Relaxed structures from a DFT study of a vacancy of Si in Si2N2O (Cmc21)

They can include metastable forms and reference structures, such as a clean host or a free molecule. Learned potentials proposed many of the starting structures, and made any amorphous part.

A periodic cell (N64O32Si63), relaxed in HSE06:
159
Lattice="4.4423 8.2515 -9.7118 -4.4423 -8.2515 -9.7118 -13.327 -2.7505 0" pbc="T T T"
N -1.961 -0.675 -18.675
N -7.088 -0.879 -18.631
Si -11.803 -3.533 -17.026
Si -7.347 -0.878 -16.953
Si -10.475 -0.789 -17.009
Si -1.602 -0.82 -17.005
O -13.353 -3.894 -16.767
O -8.93 -1.136 -16.652
N -11.447 -2.013 -16.289
N -6.919 0.667 -16.299
N -1.972 0.685 -16.253
N -6.398 -2.11 -16.223
N -2.502 -2.067 -16.242
Si -7.308 -4.701 -14.555
Si -10.485 -4.414 -14.627
Si -6.008 -1.934 -14.565
Si -2.859 -1.921 -14.57
Si -11.827 -1.755 -14.638
Si -7.289 0.839 -14.625
Si -10.444 0.881 -14.598
Si -1.617 0.855 -14.584
O -8.866 1.161 -14.394
O -0.062 1.272 -14.358
O -8.915 -4.398 -14.325
O -4.433 -1.63 -14.312
N -11.431 -3.243 -13.899
N -6.406 -3.44 -13.811
N -2.448 -3.416 -13.808
N -6.918 -0.667 -13.837
N -1.926 -0.671 -13.826
N -10.852 -0.608 -13.834
N -6.388 2.074 -13.833
N -2.554 2.072 -13.821
N -10.979 -5.744 -13.413
N -10.959 -5.25 -12.263
Si -11.778 -3.474 -12.252
Si -10.458 -0.808 -12.162
Si -7.309 -0.809 -12.167
Si -6.016 1.926 -12.161
Si -7.276 -6.37 -12.119
Si -5.995 -3.576 -12.147
Si -2.842 -3.567 -12.141
Si -1.561 -0.829 -12.149
Si -2.887 1.909 -12.144
Si -1.579 4.653 -12.138
Si 1.571 4.676 -12.147
O -8.884 -1.121 -11.962
O -13.287 -3.938 -11.944
O -4.417 -3.855 -11.928
O -4.453 1.583 -11.892
O -0.001 4.337 -11.942
O -8.814 -6.744 -11.702
N -15.257 -7.561 -11.384
N -6.844 -4.858 -11.425
N -11.324 -2.099 -11.405
N -6.421 -2.07 -11.396
N -2.479 -2.059 -11.384
N -10.844 0.679 -11.385
N -6.938 0.688 -11.385
N -1.951 0.666 -11.405
N -6.371 3.431 -11.387
N -2.5 3.409 -11.381
N 1.941 6.182 -11.38
N -11.25 -7.591 -11.21
Si -10.006 -6.207 -10.681
O -9.081 -4.854 -10.094
Si -7.468 -4.74 -9.83
Si -16.185 -10.167 -9.731
Si -14.919 -7.411 -9.706
Si -6.001 -7.421 -9.717
Si -11.768 -1.991 -9.683
Si -6.094 -1.939 -9.714
Si -2.895 -1.913 -9.716
Si -10.473 0.815 -9.707
Si -7.324 0.848 -9.714
Si -1.554 0.835 -9.729
Si -2.866 3.545 -9.705
Si -6.006 3.584 -9.716
Si -1.585 6.263 -9.68
Si 1.552 6.329 -9.708
Si -11.846 -7.604 -9.634
O -0.013 1.277 -9.613
O -4.428 -7.11 -9.464
O -4.497 -1.699 -9.476
O -8.895 1.163 -9.485
O -4.435 3.896 -9.457
O -13.362 -7.122 -9.379
O -0.022 6.655 -9.44
N -10.716 -6.462 -9.089
N -15.274 -8.926 -8.968
N -6.943 -6.176 -8.979
N -11.54 -3.441 -8.987
N -6.66 -3.42 -8.974
N -2.515 -3.42 -8.972
N -10.831 -0.685 -8.959
N -1.952 -0.675 -8.963
N -2.531 2.033 -8.956
N -6.931 4.83 -8.966
N 1.935 4.821 -8.952
N -6.922 -0.636 -8.922
N -6.413 2.092 -8.928
N -1.895 4.738 -8.943
Si -10.449 -6.318 -7.4
Si -11.782 -3.579 -7.383
Si -7.325 -6.322 -7.31
Si -6.113 -3.576 -7.33
Si -2.933 -3.556 -7.313
Si -10.461 -0.841 -7.291
Si -7.301 -0.795 -7.252
Si -1.564 -0.836 -7.283
Si -2.872 1.907 -7.28
Si -6.016 1.963 -7.265
Si -1.553 4.637 -7.265
Si 1.582 4.666 -7.276
O -4.521 -3.874 -7.176
O -8.887 -6.63 -7.07
O -8.868 -1.075 -7.008
O -4.456 1.647 -7.01
O 0.018 4.332 -6.997
O -13.35 -3.894 -6.943
N -10.869 -4.848 -6.591
N -15.334 -7.543 -6.542
N -6.959 -4.825 -6.529
N -11.354 -2.08 -6.521
N -6.408 -2.062 -6.514
N -2.542 -2.061 -6.545
N -10.789 0.695 -6.517
N -1.963 0.671 -6.523
N -2.492 3.408 -6.51
N -6.43 3.475 -6.514
N -6.887 0.725 -6.422
Si -10.489 -4.678 -4.927
Si -7.354 -4.667 -4.865
Si -11.738 -1.92 -4.871
Si -2.857 -1.909 -4.863
Si -1.554 0.822 -4.859
Si -5.994 -1.944 -4.846
Si -10.427 0.836 -4.848
Si -7.315 0.759 -4.77
O -8.919 -4.329 -4.66
O -4.432 -1.617 -4.607
O 0.012 1.184 -4.614
O -8.826 1.218 -4.525
N -11.383 -3.434 -4.117
N -6.418 -3.433 -4.097
N -2.47 -3.401 -4.099
N -10.779 -0.677 -4.102
N -1.922 -0.684 -4.101
N -2.54 2.031 -4.098
N -6.841 -0.654 -4.027
Si -11.73 -3.58 -2.446
Si -1.539 -0.851 -2.428
Si -10.399 -0.815 -2.426
Si -7.204 -0.762 -2.327
O -13.296 -3.929 -2.185
O -8.812 -1.052 -2.18
N -11.334 -2.068 -1.685
N -1.868 0.662 -1.684
N -6.374 -2.107 -1.646

A periodic cell (N64O32Si63, charge -1, net moment 1 μB), relaxed in HSE06:
159
Lattice="4.4423 8.2515 -9.7118 -4.4423 -8.2515 -9.7118 -13.327 -2.7505 0" pbc="T T T"
N -1.955 -0.7 -18.678
Si -11.758 -3.574 -17.017
Si -10.452 -0.829 -17.004
Si -7.285 -0.759 -17.015
Si -1.59 -0.816 -17.006
O -13.335 -3.853 -16.762
O -8.861 -1.117 -16.835
N -6.383 -2.03 -16.257
N -11.348 -2.086 -16.244
N -2.474 -2.091 -16.25
N -6.927 0.739 -16.247
N -2.017 0.675 -16.242
Si -10.453 -4.677 -14.641
Si -7.315 -4.662 -14.576
Si -11.758 -1.964 -14.572
Si -5.997 -1.916 -14.579
Si -2.844 -1.926 -14.576
Si -7.297 0.839 -14.57
Si -1.582 0.825 -14.584
Si -10.452 0.785 -14.548
O -8.888 -4.318 -14.392
O -0.003 1.141 -14.378
O -4.419 -1.61 -14.348
O -8.879 1.113 -14.313
N -10.801 -6.192 -13.91
N -11.388 -3.476 -13.851
N -6.386 -3.422 -13.824
N -2.465 -3.429 -13.818
N -10.836 -0.733 -13.799
N -6.906 -0.67 -13.822
N -1.918 -0.688 -13.812
N -6.384 2.069 -13.781
N -2.483 2.069 -13.801
Si -10.576 -6.079 -12.187
Si -11.638 -3.845 -12.151
Si -7.391 -6.263 -12.115
Si -6.013 -3.58 -12.137
Si -2.861 -3.562 -12.148
Si -10.451 -0.953 -12.131
Si -7.287 -0.837 -12.15
Si -1.5 -0.849 -12.142
Si -6.002 1.914 -12.118
Si -2.844 1.922 -12.128
Si 1.572 4.615 -12.127
Si -1.585 4.719 -12.131
O -8.998 -6.378 -11.889
O -13.265 -3.985 -11.907
O -4.429 -3.864 -11.936
O -8.859 -1.15 -11.93
O -4.422 1.614 -11.873
O -0.016 4.384 -11.887
N -15.315 -7.576 -11.381
N -11.429 -7.41 -11.409
N -6.901 -4.807 -11.369
N -11.236 -2.309 -11.366
N -6.359 -2.062 -11.391
N -2.452 -2.07 -11.375
N -10.905 0.554 -11.372
N -6.927 0.669 -11.385
N -1.905 0.67 -11.388
N -6.403 3.427 -11.384
N -2.488 3.451 -11.38
N 1.987 6.12 -11.377
Si -16.221 -10.182 -9.727
Si -14.975 -7.432 -9.709
Si -6.066 -7.42 -9.729
Si -11.823 -7.327 -9.736
Si -7.389 -4.608 -9.679
Si -11.695 -2.087 -9.724
Si -5.975 -1.937 -9.713
Si -2.855 -1.903 -9.706
Si -10.484 0.727 -9.712
Si -7.328 0.79 -9.721
Si -1.517 0.821 -9.715
Si -6.026 3.565 -9.715
Si -2.861 3.59 -9.71
Si 1.593 6.283 -9.712
Si -1.565 6.388 -9.718
O -4.472 -7.147 -9.561
N -11.457 -4.762 -9.583
O -13.406 -7.16 -9.482
O -4.413 -1.514 -9.503
O -8.911 1.078 -9.503
O 0.068 1.104 -9.548
O -4.446 3.851 -9.466
O 0.02 6.613 -9.48
O -8.844 -4.245 -9.348
N -11.301 -8.802 -8.97
N -6.904 -6.165 -8.959
N -6.247 -3.447 -8.966
N -10.816 -0.799 -8.952
N -6.937 -0.708 -8.964
N -6.42 2.053 -8.983
N -2.423 2.088 -8.958
N -6.944 4.818 -8.974
N 1.949 4.759 -8.963
N -1.991 4.882 -8.962
N -15.342 -8.931 -8.945
N -11.151 -5.949 -8.905
N -11.513 -3.6 -8.85
N -2.537 -3.425 -8.939
N -1.906 -0.68 -8.931
Si -7.346 -6.302 -7.327
Si -10.49 -6.212 -7.312
Si -5.998 -3.593 -7.289
Si -2.884 -3.591 -7.258
Si -10.455 -0.869 -7.275
Si -7.312 -0.858 -7.298
Si -6.015 1.905 -7.323
Si -2.854 1.936 -7.294
Si -1.583 4.707 -7.296
Si 1.572 4.654 -7.29
O -8.935 -6.619 -7.156
Si -11.804 -3.603 -7.164
Si -1.591 -0.829 -7.243
O -4.433 1.613 -7.106
O -0.011 4.372 -7.067
O -4.437 -3.928 -6.957
O -8.883 -1.157 -7.007
O -13.371 -3.917 -6.885
N -6.931 0.661 -6.568
N -6.39 3.421 -6.593
N -15.264 -7.583 -6.515
N -6.942 -4.822 -6.517
N -11.411 -2.07 -6.502
N -6.38 -2.079 -6.523
N -2.523 -2.077 -6.512
N -10.847 0.651 -6.537
N -1.965 0.689 -6.507
N -2.486 3.446 -6.539
N -10.844 -4.796 -6.437
Si -6.019 -1.922 -4.853
Si -10.448 0.82 -4.87
Si -7.295 0.826 -4.901
Si -10.447 -4.668 -4.793
Si -7.306 -4.675 -4.849
Si -2.877 -1.952 -4.834
Si -11.78 -1.914 -4.827
Si -1.606 0.832 -4.827
O -8.874 1.135 -4.654
O -8.875 -4.358 -4.564
O -4.445 -1.628 -4.584
O -0.027 1.152 -4.582
N -2.49 -3.468 -4.085
N -11.391 -3.422 -4.075
N -6.403 -3.419 -4.088
N -10.834 -0.678 -4.096
N -6.925 -0.659 -4.107
N -1.964 -0.694 -4.092
N -2.543 2.076 -4.091
Si -11.767 -3.569 -2.41
Si -10.449 -0.814 -2.424
Si -1.611 -0.824 -2.415
Si -7.296 -0.723 -2.433
O -13.35 -3.827 -2.163
O -8.865 -1.073 -2.188
N -11.343 -2.072 -1.669
N -6.39 -1.996 -1.677
N -2.088 0.663 -1.673

A periodic cell (N64O32Si63, charge -1, net moment 1 μB), relaxed in HSE06:
159
Lattice="4.4423 8.2515 -9.7118 -4.4423 -8.2515 -9.7118 -13.327 -2.7505 0" pbc="T T T"
N -1.956 -0.69 -18.676
Si -11.766 -3.549 -17.036
Si -10.447 -0.84 -17.032
Si -1.578 -0.843 -17.004
Si -7.365 -0.856 -16.909
O -13.33 -3.925 -16.801
O -8.942 -1.344 -16.782
N -11.489 -2.006 -16.319
N -7.103 0.635 -16.283
N -6.407 -2.127 -16.191
N -2.5 -2.076 -16.243
N -1.962 0.656 -16.231
Si -7.32 0.811 -14.675
Si -10.442 -4.546 -14.612
Si -2.881 -1.928 -14.571
Si -11.817 -1.835 -14.648
Si -10.412 0.84 -14.577
Si -1.599 0.836 -14.564
Si -7.315 -4.653 -14.524
Si -6.02 -1.922 -14.54
O -8.875 -4.248 -14.354
O -4.44 -1.609 -14.316
O -0.047 1.239 -14.338
O -8.876 1.152 -14.221
N -11.453 -3.335 -13.954
N -10.841 -0.668 -13.851
N -6.391 2.083 -13.907
N -2.518 -3.435 -13.807
N -6.906 -0.665 -13.793
N -1.95 -0.682 -13.819
N -2.521 2.078 -13.815
N -10.941 -5.905 -13.68
N -6.382 -3.432 -13.749
N -11.033 -5.256 -12.312
Si -11.791 -3.67 -12.318
Si -10.441 -0.885 -12.193
Si -6.04 1.937 -12.224
Si 1.577 4.646 -12.157
Si -6.032 -3.556 -12.072
Si -2.882 -3.588 -12.129
Si -7.297 -0.802 -12.147
Si -1.597 -0.832 -12.144
Si -2.903 1.916 -12.15
Si -1.576 4.653 -12.128
Si -7.332 -6.31 -12.043
O -13.346 -3.864 -11.909
O -8.869 -1.149 -11.922
O -4.474 1.607 -11.944
O 0.002 4.339 -11.921
O -4.454 -3.909 -11.846
O -8.854 -6.674 -11.612
N -15.246 -7.569 -11.391
N -11.287 -2.218 -11.449
N -2.5 -2.078 -11.377
N -10.867 0.612 -11.403
N -6.94 0.709 -11.393
N -2.014 0.657 -11.386
N -6.384 3.433 -11.427
N -2.483 3.397 -11.375
N 1.97 6.154 -11.387
N -7.007 -4.769 -11.299
N -6.383 -2.032 -11.338
N -11.432 -7.707 -11.238
Si -10.379 -6.37 -11.172
Si -16.154 -10.19 -9.762
Si -11.768 -1.918 -9.813
Si -14.889 -7.418 -9.708
Si -5.96 -7.446 -9.719
Si -6 -1.868 -9.67
Si -2.858 -1.911 -9.7
Si -10.459 0.803 -9.742
Si -1.584 0.831 -9.732
Si -7.309 0.853 -9.72
Si -6.007 3.573 -9.748
Si -2.858 3.555 -9.703
Si -1.592 6.288 -9.675
Si 1.564 6.312 -9.72
Si -11.799 -7.54 -9.559
Si -7.295 -4.657 -9.589
O -0.009 1.222 -9.634
O -4.391 -7.162 -9.499
O -8.893 1.147 -9.504
O -4.433 3.871 -9.502
O -0.008 6.623 -9.48
N -10.673 -6.232 -9.434
O -4.42 -1.549 -9.445
O -13.341 -7.095 -9.346
N -15.267 -8.932 -8.997
O -8.821 -4.501 -8.991
N -11.667 -3.419 -9.003
N -2.502 -3.426 -8.961
N -10.814 -0.718 -8.994
N -6.906 4.822 -8.989
N 1.945 4.797 -8.969
N -11.437 -9.054 -8.886
N -6.761 -6.158 -8.943
N -6.363 -3.373 -8.915
N -1.903 -0.677 -8.944
N -6.908 -0.616 -8.895
N -2.496 2.049 -8.935
N -6.409 2.093 -8.948
N -1.924 4.765 -8.929
Si -9.833 -5.517 -8.109
O -8.827 -6.512 -7.284
Si -7.216 -6.311 -7.302
Si -2.836 -3.574 -7.28
Si -11.795 -3.51 -7.301
Si -10.455 -0.807 -7.301
Si -1.573 -0.815 -7.256
Si -2.874 1.921 -7.261
Si -6.021 1.966 -7.271
Si 1.573 4.669 -7.292
Si -5.98 -3.524 -7.246
Si -7.298 -0.747 -7.212
Si -1.569 4.651 -7.248
O -13.333 -3.88 -6.967
O -4.41 -3.853 -7.016
O -8.877 -1.094 -7.035
O -4.452 1.619 -7.044
O 0.013 4.329 -7.031
N -10.68 -4.691 -6.787
N -6.352 3.497 -6.564
N -15.222 -7.566 -6.549
N -6.845 -4.815 -6.51
N -2.485 -2.064 -6.52
N -11.423 -2.001 -6.548
N -6.389 -2.021 -6.483
N -10.802 0.704 -6.537
N -1.973 0.68 -6.491
N -2.47 3.399 -6.478
N -6.922 0.767 -6.408
Si -10.431 -4.712 -5.035
Si -7.299 -4.659 -4.865
Si -11.778 -1.915 -4.874
Si -10.462 0.832 -4.851
Si -6.019 -1.878 -4.81
Si -2.87 -1.927 -4.849
Si -1.608 0.845 -4.812
O -8.879 -4.35 -4.716
Si -7.304 0.945 -4.697
O -4.437 -1.606 -4.595
O -0.026 1.157 -4.593
O -8.905 1.152 -4.528
N -11.375 -3.463 -4.209
N -6.418 -3.402 -4.079
N -2.491 -3.436 -4.113
N -10.854 -0.675 -4.114
N -1.966 -0.676 -4.088
N -6.886 -0.607 -4.036
N -2.56 2.076 -4.027
Si -11.736 -3.596 -2.513
Si -10.447 -0.831 -2.452
Si -7.309 -0.859 -2.383
Si -1.56 -0.837 -2.431
O -13.31 -3.91 -2.246
O -8.89 -1.205 -2.239
N -11.373 -2.087 -1.732
N -1.909 0.68 -1.671
N -6.404 -2.122 -1.639

A periodic cell (N64O32Si63, charge -2), relaxed in HSE06:
159
Lattice="4.4423 8.2515 -9.7118 -4.4423 -8.2515 -9.7118 -13.327 -2.7505 0" pbc="T T T"
N -1.956 -0.683 -18.678
Si -11.755 -3.554 -16.988
Si -7.339 -0.854 -16.974
Si -10.48 -0.795 -17.004
Si -1.577 -0.822 -17.007
O -13.329 -3.892 -16.772
O -8.922 -1.113 -16.675
N -11.437 -2.016 -16.282
N -6.906 0.687 -16.316
N -1.97 0.686 -16.259
N -6.41 -2.099 -16.226
N -2.482 -2.071 -16.247
Si -6.002 -1.929 -14.571
Si -2.855 -1.921 -14.577
Si -11.808 -1.839 -14.613
Si -10.455 0.845 -14.59
Si -7.29 0.839 -14.641
Si -1.604 0.853 -14.587
Si -7.306 -4.673 -14.548
Si -10.436 -4.554 -14.533
O -8.853 -4.243 -14.359
O -8.873 1.139 -14.407
O -0.049 1.25 -14.368
O -4.428 -1.598 -14.346
N -11.439 -3.325 -13.908
N -6.349 -3.438 -13.808
N -2.475 -3.422 -13.815
N -6.914 -0.662 -13.837
N -1.942 -0.665 -13.83
N -10.853 -0.646 -13.831
N -6.408 2.076 -13.833
N -2.539 2.08 -13.825
N -10.902 -5.891 -13.554
N -10.876 -5.184 -12.18
Si -11.74 -3.664 -12.248
Si -10.48 -0.881 -12.158
Si -7.314 -0.809 -12.165
Si -1.56 -0.821 -12.153
Si -6.031 1.928 -12.16
Si -2.891 1.914 -12.151
Si -7.284 -6.364 -12.103
Si -5.977 -3.569 -12.136
Si -2.831 -3.565 -12.141
Si 1.567 4.648 -12.146
Si -1.591 4.665 -12.145
O -8.884 -1.117 -11.961
O -0.012 4.336 -11.952
O -13.324 -3.899 -11.938
O -4.402 -3.848 -11.894
O -4.463 1.597 -11.917
O -8.771 -6.748 -11.6
N -15.246 -7.565 -11.383
N -6.813 -4.856 -11.417
N -11.312 -2.19 -11.42
N -6.414 -2.059 -11.384
N -2.485 -2.055 -11.385
N -10.871 0.632 -11.389
N -6.938 0.687 -11.376
N -1.987 0.666 -11.401
N -6.38 3.429 -11.379
N -2.502 3.411 -11.386
N 1.95 6.158 -11.381
N -11.314 -7.602 -11.266
Si -10.034 -6.008 -10.805
O -9.042 -4.753 -10.054
Si -7.445 -4.72 -9.823
Si -16.185 -10.178 -9.717
Si -11.818 -7.567 -9.689
Si -14.902 -7.415 -9.704
Si -5.998 -7.424 -9.72
Si -11.767 -2.031 -9.723
Si -6.094 -1.918 -9.692
Si -2.892 -1.913 -9.717
Si -10.483 0.784 -9.717
Si -7.325 0.848 -9.699
Si -1.553 0.835 -9.737
Si -2.862 3.549 -9.709
Si -6.011 3.577 -9.703
Si -1.588 6.282 -9.698
Si 1.56 6.316 -9.71
O -0.01 1.268 -9.644
O -4.427 -7.124 -9.451
O -4.491 -1.68 -9.468
O -8.906 1.149 -9.505
O -4.435 3.882 -9.468
O -0.014 6.634 -9.452
O -13.353 -7.133 -9.361
N -10.715 -6.397 -9.154
N -15.279 -8.927 -8.966
N -6.916 -6.166 -8.979
N -11.574 -3.457 -8.974
N -6.632 -3.405 -8.963
N -2.513 -3.423 -8.97
N -10.839 -0.713 -8.969
N -1.951 -0.674 -8.957
N -2.511 2.043 -8.955
N -6.919 4.827 -8.95
N 1.94 4.806 -8.957
N -11.496 -9.09 -8.93
N -6.92 -0.62 -8.888
N -6.423 2.093 -8.916
N -1.91 4.757 -8.948
Si -10.448 -6.293 -7.463
Si -11.799 -3.579 -7.374
Si -7.317 -6.312 -7.319
Si -2.932 -3.559 -7.31
Si -6.113 -3.546 -7.313
Si -10.471 -0.85 -7.296
Si -1.575 -0.835 -7.274
Si -2.872 1.914 -7.28
Si -1.562 4.65 -7.271
Si 1.586 4.664 -7.28
O -4.521 -3.859 -7.161
Si -7.309 -0.733 -7.192
Si -6.024 1.965 -7.234
O -8.886 -6.607 -7.104
O -8.88 -1.07 -7.017
O -4.449 1.631 -7.042
O 0.013 4.362 -7.014
O -13.365 -3.898 -6.919
N -10.874 -4.845 -6.598
N -15.34 -7.548 -6.539
N -6.955 -4.815 -6.529
N -11.37 -2.083 -6.516
N -2.549 -2.063 -6.54
N -6.42 -2.037 -6.501
N -10.819 0.679 -6.521
N -1.973 0.671 -6.518
N -2.47 3.406 -6.508
N -6.364 3.484 -6.502
N -6.903 0.767 -6.366
Si -10.496 -4.683 -4.934
Si -7.351 -4.658 -4.867
Si -11.761 -1.926 -4.867
Si -2.878 -1.925 -4.858
Si -6.035 -1.889 -4.825
Si -10.432 0.821 -4.848
Si -1.586 0.822 -4.85
O -8.925 -4.348 -4.665
O -4.448 -1.636 -4.6
Si -7.263 0.966 -4.621
O -0.014 1.159 -4.61
O -8.879 1.159 -4.522
N -11.388 -3.44 -4.116
N -6.441 -3.411 -4.097
N -2.472 -3.42 -4.098
N -10.835 -0.681 -4.093
N -1.948 -0.692 -4.098
N -2.556 2.042 -4.091
N -6.868 -0.611 -4.034
Si -11.739 -3.584 -2.443
Si -1.547 -0.859 -2.43
Si -10.414 -0.828 -2.43
Si -7.24 -0.762 -2.355
O -13.303 -3.955 -2.203
O -8.845 -1.137 -2.202
N -11.362 -2.074 -1.678
N -6.388 -2.107 -1.654
N -1.848 0.658 -1.69

A periodic cell (N64O32Si63, charge -3, net moment 1 μB), relaxed in HSE06:
159
Lattice="4.4423 8.2515 -9.7118 -4.4423 -8.2515 -9.7118 -13.327 -2.7505 0" pbc="T T T"
N -1.965 -0.678 -18.677
Si -11.757 -3.568 -17.017
Si -10.458 -0.853 -17.014
Si -1.584 -0.841 -17.006
Si -7.375 -0.863 -16.923
O -13.337 -3.917 -16.813
O -8.949 -1.355 -16.786
N -11.48 -2.028 -16.288
N -7.116 0.615 -16.276
N -6.411 -2.132 -16.204
N -2.504 -2.076 -16.241
N -1.97 0.653 -16.229
Si -7.33 0.804 -14.673
Si -11.793 -1.896 -14.603
Si -2.878 -1.936 -14.566
Si -10.425 0.832 -14.571
Si -1.589 0.823 -14.563
Si -10.476 -4.67 -14.537
Si -7.357 -4.659 -14.535
Si -6.031 -1.934 -14.549
O -8.899 -4.24 -14.374
O -4.446 -1.63 -14.319
O -0.036 1.203 -14.337
O -8.886 1.149 -14.219
N -10.775 -6.154 -13.874
N -11.449 -3.392 -13.884
N -6.401 2.078 -13.906
N -6.393 -3.446 -13.768
N -2.499 -3.441 -13.807
N -10.848 -0.669 -13.842
N -6.918 -0.677 -13.796
N -1.956 -0.688 -13.813
N -2.511 2.066 -13.816
Si -11.75 -3.567 -12.188
Si -10.472 -0.831 -12.165
Si -6.042 1.933 -12.23
Si 1.574 4.681 -12.158
Si -6.039 -3.572 -12.094
Si -2.875 -3.588 -12.13
Si -7.318 -0.811 -12.15
Si -1.569 -0.835 -12.139
Si -2.892 1.91 -12.15
Si -1.583 4.67 -12.135
Si -7.353 -6.319 -12.048
O -4.47 1.614 -11.951
O -13.332 -3.882 -11.91
O -4.454 -3.906 -11.868
O -8.891 -1.129 -11.912
O -0.001 4.37 -11.92
N -10.708 -4.792 -11.753
O -8.838 -6.731 -11.572
N -15.257 -7.574 -11.381
N -2.49 -2.08 -11.378
N -11.409 -2.046 -11.435
N -6.386 -2.046 -11.364
N -10.83 0.695 -11.41
N -6.937 0.701 -11.403
N -2.007 0.654 -11.383
N -6.392 3.426 -11.425
N -2.482 3.403 -11.382
N 1.95 6.193 -11.391
N -11.441 -7.629 -11.268
N -7.002 -4.78 -11.307
Si -10.354 -6.292 -11.142
Si -16.147 -10.2 -9.754
Si -14.882 -7.423 -9.701
Si -5.956 -7.442 -9.725
Si -11.796 -1.947 -9.738
Si -5.99 -1.889 -9.7
Si -2.839 -1.903 -9.7
Si -10.463 0.826 -9.733
Si -7.31 0.844 -9.728
Si -1.563 0.849 -9.724
Si -2.867 3.55 -9.709
Si -6.012 3.563 -9.744
Si -1.607 6.29 -9.687
Si 1.552 6.331 -9.722
Si -11.782 -7.53 -9.571
Si -7.294 -4.669 -9.598
O -0.038 1.336 -9.61
O -4.386 -7.17 -9.501
O -4.412 -1.552 -9.47
O -8.886 1.162 -9.5
O -4.439 3.891 -9.521
O -0.023 6.628 -9.48
N -10.624 -6.3 -9.374
O -13.337 -7.11 -9.343
N -15.277 -8.935 -8.981
O -8.785 -4.506 -8.967
N -11.587 -3.387 -9.003
N -2.492 -3.423 -8.961
N -10.848 -0.661 -8.988
N -6.929 -0.657 -8.952
N -6.395 2.078 -8.959
N -6.909 4.813 -8.981
N 1.948 4.831 -8.967
N -11.464 -9.067 -8.905
N -6.753 -6.165 -8.942
N -6.331 -3.395 -8.938
N -1.888 -0.671 -8.942
N -2.541 2.041 -8.945
N -1.926 4.76 -8.941
Si -9.851 -5.471 -8.096
Si -11.803 -3.497 -7.397
O -8.833 -6.478 -7.254
Si -7.229 -6.313 -7.304
Si -2.826 -3.571 -7.282
Si -5.969 -3.544 -7.264
Si -10.479 -0.821 -7.32
Si -7.331 -0.801 -7.275
Si -1.539 -0.814 -7.251
Si -6.047 1.949 -7.26
Si -2.901 1.911 -7.268
Si -1.575 4.64 -7.256
Si 1.576 4.666 -7.293
O -8.901 -1.157 -7.075
O -4.399 -3.865 -7.025
O -4.472 1.6 -7.043
O 0.009 4.33 -7.04
O -13.328 -3.879 -6.891
N -10.704 -4.685 -6.768
N -6.373 3.48 -6.554
N -15.222 -7.569 -6.546
N -6.828 -4.827 -6.512
N -2.488 -2.059 -6.53
N -11.445 -1.995 -6.548
N -6.399 -2.049 -6.515
N -10.801 0.702 -6.542
N -6.975 0.699 -6.52
N -1.98 0.683 -6.497
N -2.486 3.394 -6.49
Si -10.447 -4.713 -5.051
Si -7.302 -4.675 -4.872
Si -11.785 -1.922 -4.888
Si -2.88 -1.921 -4.863
Si -10.442 0.822 -4.862
Si -6.038 -1.903 -4.837
Si -7.271 0.892 -4.798
Si -1.617 0.851 -4.82
O -8.881 -4.376 -4.716
O -4.452 -1.62 -4.624
O -8.884 1.121 -4.58
O -0.035 1.151 -4.577
N -11.369 -3.461 -4.199
N -6.411 -3.426 -4.091
N -2.498 -3.426 -4.119
N -10.863 -0.678 -4.11
N -6.931 -0.666 -4.079
N -1.982 -0.671 -4.094
N -2.574 2.075 -4.033
Si -11.732 -3.596 -2.514
Si -10.445 -0.829 -2.454
Si -7.303 -0.803 -2.406
Si -1.561 -0.821 -2.44
O -13.311 -3.908 -2.253
O -8.885 -1.168 -2.221
N -11.36 -2.092 -1.723
N -6.412 -2.095 -1.656
N -1.886 0.695 -1.682
